Relaxed crystal structures

Rh2FeGa (I4/mmm), relaxed in r2SCAN:
{"group": "I4/mmm", "cell": {"a": 4.172, "c": 6.167}, "sites": [["Rh", "4d", 0, 0.5, 0.25], ["Fe", "2a", 0, 0, 0], ["Ga", "2b", 0, 0, 0.5]]}
